Relaxed structures from a DFT study of Sc in place of Ga paired with Sc in place of Ga at the 180° domain wall on (10-10) in wurtzite GaN

They can include metastable forms and reference structures, such as a clean host or a free molecule. Learned potentials proposed many of the starting structures, and made any amorphous part.

The defect with the wall at one place (Ga106N108Sc2), relaxed in r2SCAN+rVV10:
216
Lattice="10.3488 0 0 0 9.5308 0 0.0003 1.5883 24.8542" pbc="T T T"
N 2.86 2.293 0.974
Ga 4.838 2.294 0.983
N 8.033 2.293 0.974
Ga 10.012 2.293 0.983
N 2.86 5.47 0.973
Ga 4.838 5.471 0.982
N 8.033 5.471 0.974
Ga 10.012 5.471 0.981
N 2.86 8.649 0.972
Ga 4.838 8.649 0.982
N 8.033 8.649 0.973
Ga 10.012 8.649 0.98
Ga 2.232 0.705 1.85
Ga 2.232 3.882 1.849
Ga 7.405 3.882 1.849
Ga 2.232 7.06 1.847
Ga 7.405 7.06 1.847
N 0.292 0.705 1.863
N 5.466 0.705 1.866
Ga 7.405 0.705 1.85
N 0.292 3.882 1.86
N 5.466 3.882 1.866
N 0.293 7.06 1.857
N 5.465 7.06 1.864
N 2.869 0.705 3.692
Ga 4.813 0.705 3.701
N 8.043 0.704 3.692
Ga 9.988 0.704 3.695
N 2.869 3.881 3.691
Ga 4.813 3.882 3.7
N 8.042 3.881 3.691
Ga 9.988 3.881 3.693
N 2.869 7.059 3.688
Ga 4.813 7.059 3.698
N 8.042 7.059 3.688
Ga 9.987 7.059 3.686
N 0.283 2.293 4.596
Ga 2.232 2.293 4.602
N 5.456 2.293 4.608
Ga 7.406 2.293 4.603
N 0.283 5.473 4.588
Ga 2.232 5.471 4.599
N 5.456 5.471 4.606
Ga 7.404 5.471 4.599
N 0.283 8.643 4.593
Ga 2.232 8.645 4.6
N 5.456 8.646 4.607
Ga 7.405 8.646 4.601
N 2.868 2.293 6.439
Ga 4.817 2.293 6.442
N 8.044 2.293 6.438
Ga 9.993 2.292 6.428
N 2.87 5.472 6.433
Ga 4.817 5.471 6.44
N 8.041 5.472 6.433
Ga 9.989 5.476 6.414
N 2.87 8.643 6.435
Ga 4.817 8.645 6.441
N 8.041 8.643 6.436
Ga 9.99 8.637 6.421
N 0.282 0.691 7.316
Ga 2.229 0.7 7.345
Ga 7.404 0.703 7.347
N 0.282 3.896 7.315
Ga 2.23 3.886 7.345
Ga 7.403 3.883 7.346
N 0.282 7.052 7.34
N 5.457 0.703 7.354
N 5.456 3.882 7.354
Ga 2.231 7.057 7.35
N 5.454 7.058 7.358
Ga 7.402 7.057 7.351
Ga 9.997 0.691 9.144
Ga 9.993 3.896 9.139
N 2.875 0.692 9.179
Ga 4.818 0.697 9.188
N 8.042 0.704 9.184
N 2.876 3.895 9.178
Ga 4.819 3.889 9.189
N 8.039 3.883 9.183
Ga 9.992 7.046 9.171
N 2.868 7.055 9.187
Ga 4.817 7.057 9.195
N 8.042 7.055 9.185
N 0.322 2.297 9.953
Ga 2.248 2.294 10.064
N 5.431 2.292 10.106
Ga 7.374 2.293 10.084
N 0.274 5.464 10.106
Ga 2.223 5.47 10.1
N 5.457 5.471 10.112
Ga 7.402 5.47 10.099
N 0.279 8.633 10.071
Ga 2.225 8.644 10.095
N 5.456 8.646 10.112
Ga 7.4 8.645 10.093
N 2.85 2.3 11.934
N 7.96 2.3 11.932
Sc 10.022 2.327 11.902
N 2.879 5.481 11.935
N 8.046 5.471 11.939
N 2.884 8.64 11.93
N 8.046 8.644 11.931
Ga 9.989 8.614 11.909
Ga 4.809 2.294 11.96
Ga 4.814 5.479 11.954
Ga 9.991 5.494 11.961
Ga 4.821 8.644 11.957
Ga 7.39 3.892 12.832
N 0.27 7.067 12.842
Ga 2.248 7.062 12.829
N 5.444 7.06 12.843
Ga 7.421 7.06 12.829
N 0.307 10.159 12.768
Ga 2.272 10.219 12.832
Ga 7.409 10.23 12.825
Ga 2.273 3.906 12.853
N 5.411 3.889 12.85
N 0.306 3.979 12.908
N 5.432 10.232 12.854
Ga 0.367 3.932 14.831
N 2.349 3.884 14.797
Ga 5.501 3.891 14.794
N 7.474 3.898 14.773
Ga 0.34 7.04 14.795
N 2.323 7.06 14.774
Ga 5.514 7.057 14.787
N 7.486 7.053 14.772
Sc 0.284 10.226 14.795
N 2.385 10.24 14.77
Ga 5.524 10.237 14.795
N 7.544 10.238 14.775
Ga 2.968 2.295 15.673
N 4.909 2.295 15.688
Ga 8.108 2.331 15.679
N 10.034 2.408 15.746
Ga 2.952 5.48 15.674
N 4.888 5.479 15.687
Ga 8.122 5.473 15.663
N 10.059 5.488 15.708
Ga 2.961 8.643 15.664
N 4.905 8.646 15.684
Ga 8.106 8.62 15.685
N 10.029 8.54 15.76
Ga 0.363 2.321 17.549
N 2.313 2.297 17.514
Ga 5.54 2.297 17.529
N 7.48 2.299 17.521
Ga 0.359 5.48 17.539
N 2.307 5.476 17.514
Ga 5.542 5.474 17.521
N 7.487 5.474 17.509
N 2.314 8.647 17.51
Ga 5.535 8.648 17.528
N 7.476 8.648 17.524
Ga 0.365 8.624 17.555
Ga 2.947 3.888 18.427
N 4.896 3.888 18.43
Ga 8.124 3.889 18.431
Ga 2.948 7.06 18.43
N 4.896 7.059 18.433
Ga 8.122 7.059 18.433
Ga 2.945 10.238 18.426
N 4.893 10.238 18.43
Ga 8.124 10.239 18.425
N 10.075 10.239 18.431
N 10.071 3.899 18.461
N 10.069 7.051 18.47
Ga 0.362 3.89 20.285
N 2.311 3.885 20.265
Ga 5.534 3.885 20.267
N 7.482 3.886 20.265
Ga 0.361 7.057 20.291
N 2.311 7.061 20.267
Ga 5.534 7.06 20.269
N 7.482 7.06 20.267
Ga 0.359 10.239 20.27
N 2.308 10.237 20.262
Ga 5.535 10.238 20.265
N 7.485 10.238 20.261
Ga 2.953 2.295 21.168
N 4.898 2.295 21.176
Ga 8.126 2.296 21.169
N 10.072 2.295 21.182
Ga 2.954 5.472 21.173
N 4.898 5.472 21.18
Ga 8.126 5.472 21.174
N 10.07 5.472 21.198
Ga 8.126 8.65 21.17
Ga 2.953 8.65 21.17
N 4.898 8.65 21.178
N 10.071 8.652 21.185
Ga 0.36 2.295 23.022
N 2.3 2.295 23.003
Ga 5.534 2.295 23.019
N 7.474 2.295 23.003
Ga 0.361 5.471 23.032
N 2.301 5.471 23.007
Ga 5.534 5.472 23.022
N 7.473 5.472 23.008
N 2.3 8.649 23.005
Ga 5.534 8.649 23.02
N 7.474 8.649 23.005
Ga 0.36 8.651 23.024
Ga 2.929 3.882 23.888
N 4.907 3.883 23.897
Ga 8.102 3.882 23.888
N 10.081 3.881 23.9
Ga 2.929 7.061 23.888
N 4.907 7.061 23.896
Ga 8.101 7.061 23.888
N 10.081 7.062 23.898
Ga 2.929 10.238 23.887
N 4.907 10.238 23.896
Ga 8.101 10.238 23.887
N 10.08 10.238 23.897

The defect with the wall at one place (Ga106N108Sc2), relaxed in r2SCAN+rVV10:
216
Lattice="10.3488 0 0 0 9.5308 0 0.0003 1.5883 24.8542" pbc="T T T"
N 2.863 2.294 0.975
Ga 4.841 2.294 0.984
N 8.035 2.294 0.973
Ga 10.014 2.293 0.983
N 2.863 5.471 0.974
Ga 4.841 5.471 0.983
N 8.035 5.471 0.972
Ga 10.014 5.471 0.981
N 2.863 8.649 0.973
Ga 4.841 8.649 0.982
N 8.035 8.649 0.971
Ga 10.014 8.65 0.98
Ga 7.408 0.706 1.849
Ga 2.234 3.882 1.849
Ga 7.408 3.883 1.848
Ga 2.234 7.06 1.847
Ga 7.407 7.06 1.847
N 0.294 0.705 1.863
Ga 2.234 0.706 1.85
N 5.468 0.706 1.867
N 0.294 3.882 1.861
N 5.468 3.883 1.866
N 0.295 7.06 1.857
N 5.468 7.06 1.864
N 2.87 0.705 3.692
Ga 4.814 0.705 3.701
N 8.044 0.705 3.691
Ga 9.989 0.704 3.695
N 2.87 3.882 3.691
Ga 4.814 3.882 3.7
N 8.044 3.882 3.69
Ga 9.989 3.882 3.693
N 2.87 7.06 3.688
Ga 4.814 7.06 3.698
N 8.043 7.059 3.688
Ga 9.988 7.06 3.687
N 0.284 2.294 4.597
Ga 2.233 2.294 4.603
N 5.457 2.294 4.608
Ga 7.407 2.294 4.603
N 0.284 5.474 4.59
Ga 2.233 5.472 4.599
N 5.457 5.471 4.605
Ga 7.405 5.471 4.599
N 0.283 8.643 4.594
Ga 2.233 8.646 4.601
N 5.457 8.647 4.607
Ga 7.406 8.646 4.601
N 2.867 2.293 6.439
Ga 4.816 2.293 6.441
N 8.044 2.293 6.438
Ga 9.993 2.293 6.428
N 2.87 5.473 6.432
Ga 4.817 5.472 6.438
N 8.04 5.473 6.434
Ga 9.988 5.478 6.416
N 2.869 8.644 6.435
Ga 4.816 8.646 6.44
N 8.041 8.644 6.436
Ga 9.989 8.637 6.422
N 0.281 0.692 7.319
Ga 2.229 0.701 7.347
Ga 7.403 0.704 7.349
N 0.281 3.896 7.317
Ga 2.229 3.887 7.345
Ga 7.403 3.884 7.348
N 0.281 7.054 7.343
N 5.456 0.704 7.353
N 5.456 3.884 7.352
Ga 2.23 7.057 7.351
N 5.454 7.058 7.357
Ga 7.401 7.058 7.352
Ga 9.992 0.691 9.144
Ga 9.99 3.897 9.14
N 2.872 0.693 9.18
Ga 4.815 0.698 9.186
N 8.039 0.705 9.184
N 2.873 3.896 9.177
Ga 4.816 3.891 9.184
N 8.037 3.883 9.184
Ga 9.988 7.049 9.174
N 2.865 7.056 9.186
Ga 4.814 7.058 9.19
N 8.04 7.056 9.186
N 0.318 2.297 9.958
Ga 2.247 2.296 10.067
N 5.429 2.295 10.101
Ga 7.376 2.294 10.093
N 0.273 5.465 10.107
Ga 2.226 5.471 10.106
N 5.455 5.472 10.111
Ga 7.403 5.47 10.106
N 0.274 8.636 10.081
Ga 2.224 8.643 10.1
N 5.455 8.645 10.107
Ga 7.402 8.646 10.101
N 2.837 2.308 11.935
Ga 4.802 2.303 11.944
N 7.949 2.294 11.941
Sc 10.023 2.315 11.903
N 2.868 5.483 11.94
Ga 4.813 5.479 11.947
N 8.036 5.471 11.944
N 2.873 8.631 11.931
Ga 4.813 8.637 11.941
Ga 9.987 8.621 11.917
N 8.031 8.65 11.94
Ga 9.989 5.492 11.954
N 0.337 10.157 12.811
Ga 2.257 10.217 12.845
Ga 7.346 10.232 12.85
Ga 2.238 3.911 12.878
N 5.427 3.89 12.873
Ga 7.371 3.89 12.86
N 0.308 3.976 12.933
N 0.27 7.065 12.872
Ga 2.216 7.061 12.86
N 5.453 7.06 12.871
Ga 7.396 7.06 12.856
N 5.401 10.233 12.867
N 2.882 3.896 14.711
Ga 4.813 3.893 14.723
N 8.039 3.886 14.696
Ga 9.987 7.041 14.726
N 2.874 7.052 14.695
Ga 4.811 7.054 14.714
N 8.043 7.062 14.694
N 2.844 10.237 14.714
Ga 4.799 10.237 14.725
N 7.954 10.236 14.692
Sc 10.019 10.22 14.746
Ga 9.985 3.924 14.75
Ga 2.263 2.32 15.614
N 5.415 2.3 15.609
Ga 7.392 2.303 15.586
N 0.261 5.487 15.635
Ga 2.237 5.476 15.599
N 5.446 5.476 15.604
Ga 7.42 5.476 15.589
Ga 2.265 8.625 15.618
N 5.411 8.643 15.61
Ga 7.388 8.64 15.587
N 0.296 2.391 15.667
N 0.301 8.544 15.684
N 7.493 2.298 17.529
N 2.322 5.475 17.543
Ga 5.521 5.474 17.547
N 7.501 5.474 17.531
N 7.491 8.648 17.53
Ga 0.366 2.32 17.586
N 2.343 2.295 17.557
Ga 5.511 2.298 17.551
Ga 0.341 5.479 17.568
Ga 0.369 8.624 17.596
Ga 5.509 8.647 17.553
N 2.347 8.651 17.561
Ga 2.957 3.891 18.425
N 4.895 3.889 18.437
Ga 8.125 3.884 18.413
Ga 2.958 7.055 18.429
N 4.896 7.057 18.44
Ga 8.123 7.063 18.416
Ga 2.964 10.239 18.432
N 4.9 10.239 18.439
Ga 8.127 10.238 18.405
N 10.072 10.239 18.434
N 10.064 3.895 18.46
N 10.062 7.053 18.471
Ga 0.368 3.889 20.289
N 2.315 3.886 20.267
Ga 5.544 3.885 20.274
N 7.489 3.885 20.258
Ga 0.368 7.056 20.295
N 2.315 7.059 20.271
Ga 5.544 7.06 20.276
N 7.488 7.061 20.261
Ga 0.367 10.239 20.277
N 2.314 10.238 20.269
Ga 5.549 10.238 20.274
N 7.494 10.238 20.254
Ga 2.957 2.296 21.17
N 4.903 2.296 21.177
Ga 8.131 2.296 21.163
N 10.076 2.296 21.182
Ga 2.957 5.472 21.175
N 4.902 5.472 21.181
Ga 8.129 5.472 21.167
N 10.074 5.471 21.195
Ga 2.957 8.65 21.171
Ga 8.131 8.65 21.164
N 4.903 8.65 21.178
N 10.076 8.652 21.184
Ga 0.365 2.295 23.023
N 2.304 2.296 23.006
Ga 5.539 2.295 23.021
N 7.479 2.295 23
Ga 0.365 5.471 23.032
N 2.304 5.471 23.01
Ga 5.539 5.472 23.023
N 7.478 5.471 23.004
N 2.304 8.649 23.007
Ga 5.539 8.649 23.021
N 7.478 8.649 23.001
Ga 0.365 8.65 23.025
Ga 2.932 3.882 23.89
N 4.911 3.883 23.898
Ga 8.105 3.883 23.886
N 10.084 3.881 23.899
Ga 2.932 7.06 23.889
N 4.911 7.061 23.897
Ga 8.105 7.061 23.885
N 10.084 7.062 23.898
Ga 2.932 10.238 23.888
N 4.911 10.238 23.896
Ga 8.105 10.238 23.884
N 10.084 10.238 23.896
